Relaxed structures: I41/amd Sn(100) on P6/mmm YCo5(10-10)

4 cells of Sn(100) on 4 of YCo5(10-10), with [001] along [1-213]; the film is strained by +4.7% and −1.7% in the plane and −1.0% along its normal. The learned potential PET-MAD placed the film on the substrate, for up to three pairs of terminations. DFT then relaxed up to 6 Å on each side of the interface, with the rest of the substrate held and the rest of the film rigid, and the same atoms of each slab alone.

The interface (60 Co, 32 Sn and 12 Y atoms), relaxed in r2SCAN+rVV10:
104
Lattice="3.8881 4.9212 0 -7.7762 9.8423 0 0 0 34.56" pbc="T T F"
Y 0 2.461 6.601
Co -1.944 4.921 6.601
Co 1.944 4.921 6.601
Y -3.888 7.382 6.601
Y 0 7.382 6.601
Co -5.832 9.842 6.601
Co -1.944 9.842 6.601
Y -3.888 12.303 6.601
Co 0 0 8.021
Co -3.888 4.921 8.021
Co 0 4.921 8.021
Co -3.888 9.842 8.021
Co -1.944 3.691 8.732
Co 1.944 3.691 8.732
Co -1.944 6.152 8.732
Co 1.944 6.152 8.732
Co -5.832 8.612 8.732
Co -1.944 8.612 8.732
Co -5.832 11.073 8.732
Co -1.944 11.073 8.732
Co 0 2.461 9.442
Co -3.888 7.382 9.442
Co 0 7.382 9.442
Co -3.888 12.303 9.442
Y 0 0 10.863
Co -1.944 2.461 10.863
Co 1.944 2.461 10.863
Y -3.888 4.921 10.863
Y 0 4.921 10.863
Co -5.832 7.382 10.863
Co -1.944 7.382 10.863
Y -3.888 9.842 10.863
Co 0 2.461 12.283
Co -3.888 7.382 12.283
Co 0 7.382 12.283
Co -3.888 12.303 12.283
Co -1.946 3.697 12.977
Co 1.943 3.702 12.977
Co -1.945 6.14 12.975
Co 1.945 6.14 12.977
Co -5.831 8.623 12.975
Co -1.944 8.618 12.975
Co -5.83 11.066 12.977
Co -1.943 11.066 12.975
Co 0 0.002 13.702
Co 0 4.917 13.703
Co -3.887 9.847 13.696
Co 0 9.836 13.696
Y 0.001 2.458 15.115
Co -1.95 4.911 15.124
Co 1.945 4.92 15.133
Y -3.888 7.381 15.112
Y 0 7.368 15.114
Co -1.943 9.841 15.116
Co -5.825 9.851 15.124
Y -3.887 12.314 15.114
Co -0.011 4.908 16.512
Co -0.013 9.827 16.516
Co -7.763 9.854 16.509
Co -3.874 9.855 16.515
Co 1.947 3.701 17.245
Co -1.957 6.148 17.24
Co 1.942 6.141 17.244
Co -5.817 8.614 17.239
Co -1.96 3.694 17.258
Co -1.947 8.614 17.273
Co -5.813 11.068 17.258
Co -1.941 11.068 17.273
Co 0.001 2.458 17.914
Co -3.887 7.38 17.927
Co -0.016 7.351 17.923
Co -3.87 12.335 17.923
Sn -0.008 4.912 19.17
Sn -0.011 9.825 19.187
Sn -7.765 9.852 19.166
Sn -3.877 9.856 19.186
Sn -5.818 7.399 19.745
Sn -1.957 7.36 19.745
Sn 1.937 7.38 19.683
Sn -5.821 12.306 19.683
Sn 0.175 0.222 22.269
Sn -0.159 4.685 22.273
Sn -0.565 9.149 22.266
Sn -3.312 10.518 22.26
Sn -2.546 6.591 22.548
Sn 1.755 7.14 22.556
Sn -5.218 8.154 22.55
Sn -5.628 12.528 22.557
Sn -1.138 3.466 25.37
Sn -3.723 5.113 25.374
Sn 0.806 5.926 25.37
Sn -1.779 7.574 25.374
Sn -4.054 9.617 25.37
Sn -6.639 11.265 25.374
Sn -2.11 12.078 25.37
Sn -4.695 13.725 25.374
Sn -0.251 4.594 28.099
Sn -2.653 6.471 28.11
Sn 1.693 7.054 28.099
Sn -5.111 8.285 28.099
Sn -0.709 8.932 28.11
Sn -7.513 10.162 28.11
Sn -3.167 10.745 28.099
Sn -5.569 12.623 28.11

The strained slab of I41/amd Sn(100) alone (32 Sn atoms), relaxed in r2SCAN+rVV10:
32
Lattice="3.8881 4.9212 0 -7.7762 9.8423 0 0 0 21.6" pbc="T T F"
Sn -1.2 3.376 6.589
Sn -3.64 5.212 6.593
Sn 0.744 5.837 6.589
Sn -1.696 7.672 6.593
Sn -4.115 9.529 6.59
Sn -6.554 11.365 6.594
Sn -2.171 11.99 6.59
Sn -4.611 13.826 6.593
Sn -0.257 4.57 9.354
Sn -2.634 6.483 9.358
Sn 1.687 7.031 9.354
Sn -5.116 8.263 9.354
Sn -0.689 8.943 9.358
Sn -7.493 10.175 9.357
Sn -3.172 10.724 9.354
Sn -5.549 12.636 9.358
Sn -1.139 3.461 12.275
Sn -3.723 5.108 12.279
Sn 0.806 5.921 12.275
Sn -1.779 7.569 12.279
Sn -4.055 9.612 12.275
Sn -6.64 11.26 12.279
Sn -2.111 12.073 12.275
Sn -4.695 13.72 12.279
Sn -0.251 4.589 15.004
Sn -2.654 6.466 15.015
Sn 1.693 7.05 15.004
Sn -5.111 8.28 15.004
Sn -0.709 8.927 15.015
Sn -7.514 10.157 15.015
Sn -3.167 10.74 15.004
Sn -5.57 12.618 15.015

The interface (60 Co, 32 Sn and 12 Y atoms), relaxed in r2SCAN+rVV10:
104
Lattice="3.8881 4.9212 0 -7.7762 9.8423 0 0 0 35.84" pbc="T T F"
Co 0 0 6.809
Co -3.888 4.921 6.809
Co 0 4.921 6.809
Co -3.888 9.842 6.809
Co -1.944 3.691 7.519
Co 1.944 3.691 7.519
Co -1.944 6.152 7.519
Co 1.944 6.152 7.519
Co -5.832 8.612 7.519
Co -1.944 8.612 7.519
Co -5.832 11.073 7.519
Co -1.944 11.073 7.519
Co 0 2.461 8.23
Co -3.888 7.382 8.23
Co 0 7.382 8.23
Co -3.888 12.303 8.23
Y 0 0 9.65
Co -1.944 2.461 9.65
Co 1.944 2.461 9.65
Y -3.888 4.921 9.65
Y 0 4.921 9.65
Co -5.832 7.382 9.65
Co -1.944 7.382 9.65
Y -3.888 9.842 9.65
Co 0 2.461 11.071
Co -3.888 7.382 11.071
Co 0 7.382 11.071
Co -3.888 12.303 11.071
Co -1.944 3.691 11.781
Co 1.944 3.691 11.781
Co -1.944 6.152 11.781
Co 1.944 6.152 11.781
Co -5.832 8.612 11.781
Co -1.944 8.612 11.781
Co -5.832 11.073 11.781
Co -1.944 11.073 11.781
Co 0 0 12.492
Co -3.888 4.921 12.492
Co 0 4.921 12.492
Co -3.888 9.842 12.492
Y -0.003 2.515 13.924
Co -1.959 4.941 13.921
Co 1.956 4.935 13.921
Y -3.885 7.428 13.915
Y -0.004 7.382 13.903
Co -5.845 9.859 13.918
Co -1.928 9.857 13.919
Y -3.886 12.297 13.908
Co -0.003 0.018 15.274
Co -3.888 4.932 15.257
Co -0.001 4.974 15.348
Co -3.883 9.86 15.338
Co -5.831 11.085 16.044
Co -1.935 3.694 16.07
Co 1.949 3.691 16.06
Co -1.938 6.189 16.073
Co 1.945 6.194 16.054
Co -5.831 8.595 16.053
Co -1.956 8.601 16.067
Co -1.947 11.093 16.074
Co 0.003 2.482 16.722
Co -3.902 7.415 16.742
Co 0.011 7.37 16.705
Co -3.88 12.275 16.709
Y -3.887 4.919 18.059
Y 0.07 4.961 18.145
Y -7.766 9.836 18.072
Y -3.968 9.801 18.154
Co 1.938 2.535 18.251
Co -1.854 2.522 18.361
Co -1.945 7.376 18.352
Co -2.019 12.234 18.374
Sn 0.153 2.496 20.232
Sn -3.882 7.331 20.23
Sn 0.008 7.424 20.221
Sn -4.052 12.235 20.236
Sn -1.928 4.91 20.496
Sn -1.949 9.844 20.493
Sn 2.011 5.101 20.56
Sn -5.91 9.614 20.578
Sn 0.497 3.023 23.226
Sn -4.415 11.684 23.231
Sn -4.02 7.175 23.266
Sn 0.126 7.555 23.255
Sn -1.787 5.085 23.39
Sn 2.45 5.562 23.407
Sn -6.367 9.139 23.413
Sn -2.109 9.642 23.385
Sn -0.183 2.214 26.279
Sn -2.768 3.862 26.284
Sn 1.761 4.675 26.279
Sn -0.824 6.322 26.284
Sn -3.099 8.366 26.279
Sn -5.684 10.013 26.284
Sn -1.155 10.826 26.279
Sn -3.74 12.474 26.284
Sn 0.704 3.343 29.008
Sn -1.698 5.22 29.019
Sn 2.648 5.803 29.008
Sn -4.156 7.033 29.008
Sn 0.246 7.681 29.019
Sn -6.558 8.911 29.019
Sn -2.212 9.494 29.008
Sn -4.614 11.372 29.019

The slab of P6/mmm YCo5(10-10) alone (60 Co and 12 Y atoms), relaxed in r2SCAN+rVV10:
72
Lattice="3.8881 4.9212 0 -7.7762 9.8423 0 0 0 25.6" pbc="T T F"
Co 0 0 7.117
Co -3.888 4.921 7.117
Co 0 4.921 7.117
Co -3.888 9.842 7.117
Co -1.944 3.691 7.828
Co 1.944 3.691 7.828
Co -1.944 6.152 7.828
Co 1.944 6.152 7.828
Co -5.832 8.612 7.828
Co -1.944 8.612 7.828
Co -5.832 11.073 7.828
Co -1.944 11.073 7.828
Co 0 2.461 8.538
Co -3.888 7.382 8.538
Co 0 7.382 8.538
Co -3.888 12.303 8.538
Y 0 0 9.959
Co -1.944 2.461 9.959
Co 1.944 2.461 9.959
Y -3.888 4.921 9.959
Y 0 4.921 9.959
Co -5.832 7.382 9.959
Co -1.944 7.382 9.959
Y -3.888 9.842 9.959
Co 0 2.461 11.379
Co -3.888 7.382 11.379
Co 0 7.382 11.379
Co -3.888 12.303 11.379
Co -1.944 3.691 12.09
Co 1.944 3.691 12.09
Co -1.944 6.152 12.09
Co 1.944 6.152 12.09
Co -5.832 8.612 12.09
Co -1.944 8.612 12.09
Co -5.832 11.073 12.09
Co -1.944 11.073 12.09
Co 0 0 12.8
Co -3.888 4.921 12.8
Co 0 4.921 12.8
Co -3.888 9.842 12.8
Y 0 2.493 14.239
Co -1.944 4.941 14.229
Co 1.944 4.941 14.229
Y -3.888 7.414 14.239
Y 0 7.414 14.239
Co -5.832 9.863 14.229
Co -1.944 9.863 14.229
Y -3.888 12.335 14.239
Co 0 0.02 15.754
Co -3.888 4.941 15.754
Co 0 4.941 15.754
Co -3.888 9.862 15.754
Co -1.944 3.716 16.349
Co 1.944 3.716 16.349
Co -1.944 6.152 16.344
Co 1.944 6.152 16.344
Co -5.832 8.637 16.349
Co -1.944 8.637 16.349
Co -5.832 11.073 16.344
Co -1.944 11.073 16.344
Co 0 2.471 17.104
Co -3.888 7.392 17.104
Co 0 7.392 17.104
Co -3.888 12.313 17.104
Co -1.944 2.468 18.328
Co 1.944 2.468 18.327
Co -5.832 7.389 18.327
Co -1.944 7.389 18.328
Y 0 0.006 18.489
Y -3.888 4.928 18.489
Y 0 4.927 18.489
Y -3.888 9.849 18.489
